Relaxed structures: P63/mmc Mg(0001) on I4/mcm CuAl2(110)

7 cells of Mg(0001) on 3 of CuAl2(110), with [1-540] along [1-13]; the film is strained by +1.9% and −0.2% in the plane and −0.3% along its normal. The learned potential PET-MAD placed the film on the substrate, for up to three pairs of terminations. DFT then relaxed up to 6 Å on each side of the interface, with the rest of the substrate held and the rest of the film rigid, and the same atoms of each slab alone.

The strained slab of P63/mmc Mg(0001) alone (Mg35), relaxed in r2SCAN+rVV10:
35
Lattice="7.1868 4.2355 0 -7.1868 4.2355 0 0 0 24" pbc="T T F"
Mg 3.604 2.228 6.761
Mg 0.524 2.833 6.76
Mg -2.556 3.439 6.761
Mg -5.636 4.043 6.76
Mg 5.658 4.648 6.761
Mg 2.578 5.254 6.76
Mg -0.502 5.859 6.761
Mg 1.902 1.606 9.414
Mg -1.178 2.212 9.414
Mg -4.258 2.817 9.414
Mg 3.955 4.027 9.414
Mg 0.876 4.632 9.414
Mg -2.204 5.237 9.414
Mg -0.151 7.657 9.414
Mg 3.618 2.23 11.997
Mg 0.538 2.835 11.997
Mg -2.542 3.44 11.997
Mg -5.622 4.045 11.997
Mg 5.671 4.65 11.997
Mg 2.591 5.255 11.997
Mg -0.489 5.861 11.997
Mg 1.893 1.6 14.583
Mg -1.188 2.205 14.583
Mg -4.268 2.81 14.583
Mg 3.946 4.02 14.583
Mg 0.866 4.625 14.583
Mg -2.214 5.231 14.583
Mg -0.161 7.651 14.583
Mg 3.618 2.229 17.188
Mg 0.538 2.834 17.188
Mg -2.542 3.439 17.188
Mg -5.622 4.044 17.188
Mg 5.671 4.649 17.188
Mg 2.591 5.254 17.188
Mg -0.489 5.859 17.188

The interface (Al36Cu18Mg35), relaxed in r2SCAN+rVV10:
89
Lattice="7.1868 4.2355 0 -7.1868 4.2355 0 0 0 38.4" pbc="T T F"
Al -0.003 2.121 7.433
Al -2.399 6.357 7.433
Al 2.392 6.357 7.433
Cu -5.989 4.237 7.871
Cu -3.593 4.236 7.868
Cu -1.198 4.237 7.871
Cu 1.199 4.236 7.868
Cu 3.593 4.237 7.871
Cu 5.99 4.236 7.868
Al -2.396 2.119 8.581
Al 2.395 2.119 8.581
Al 0 6.355 8.581
Al -0.001 0.754 9.974
Al -4.793 3.489 9.972
Al -0.002 3.489 9.972
Al 4.79 3.489 9.972
Al -2.397 4.99 9.974
Al 2.394 4.99 9.974
Al -2.395 2.118 11.307
Al 2.396 2.118 11.307
Al 0 6.354 11.307
Cu -5.989 4.236 12.059
Cu -3.593 4.236 12.059
Cu -1.198 4.236 12.059
Cu 1.198 4.236 12.059
Cu 3.593 4.236 12.059
Cu 5.989 4.236 12.059
Al 0 2.118 12.829
Al -2.396 6.353 12.829
Al 2.396 6.353 12.829
Al -2.399 3.473 14.191
Al 2.397 3.468 14.195
Al -4.786 5.014 14.178
Al 0.001 5.005 14.185
Al 4.775 5.022 14.177
Al -0.006 7.683 14.161
Al -0.006 2.132 15.552
Al 2.398 6.336 15.553
Al -2.412 6.373 15.559
Cu -5.985 4.21 16.234
Cu 5.994 4.266 16.238
Cu -3.598 4.235 16.302
Cu 1.181 4.223 16.304
Cu 3.585 4.247 16.32
Cu -1.212 4.264 16.289
Al -2.392 2.128 17.176
Al 2.381 2.114 17.151
Al -0.011 6.364 17.166
Al 0.176 0.753 18.333
Al -4.771 3.302 18.331
Al -0.204 3.484 18.423
Al 4.938 3.69 18.389
Al -2.467 5.218 18.355
Al 2.28 4.799 18.457
Mg -0.022 6.541 20.146
Mg -1.128 1.111 20.738
Mg -5.136 4.805 20.698
Mg 4.048 2.851 20.817
Mg -1.996 4.069 20.839
Mg 3.084 6.034 20.81
Mg 1.095 3.542 20.877
Mg -6.858 4.098 23.261
Mg 1.345 5.388 23.324
Mg -1.672 5.963 23.297
Mg 2.397 2.289 23.364
Mg -0.681 2.878 23.38
Mg -3.768 3.533 23.37
Mg 4.422 4.738 23.358
Mg -1.013 1.108 25.931
Mg 4.121 2.923 25.931
Mg 1.04 3.528 25.931
Mg -2.039 4.133 25.931
Mg -5.12 4.739 25.931
Mg 3.094 5.949 25.931
Mg 0.014 6.554 25.931
Mg 2.395 2.293 28.517
Mg -0.685 2.898 28.517
Mg -3.765 3.504 28.517
Mg -6.845 4.109 28.517
Mg 4.448 4.714 28.517
Mg 1.368 5.319 28.517
Mg -1.712 5.924 28.517
Mg -1.013 1.107 31.123
Mg 4.12 2.922 31.123
Mg 1.04 3.527 31.123
Mg -2.04 4.133 31.123
Mg -5.12 4.738 31.123
Mg 3.094 5.948 31.123
Mg 0.014 6.553 31.123
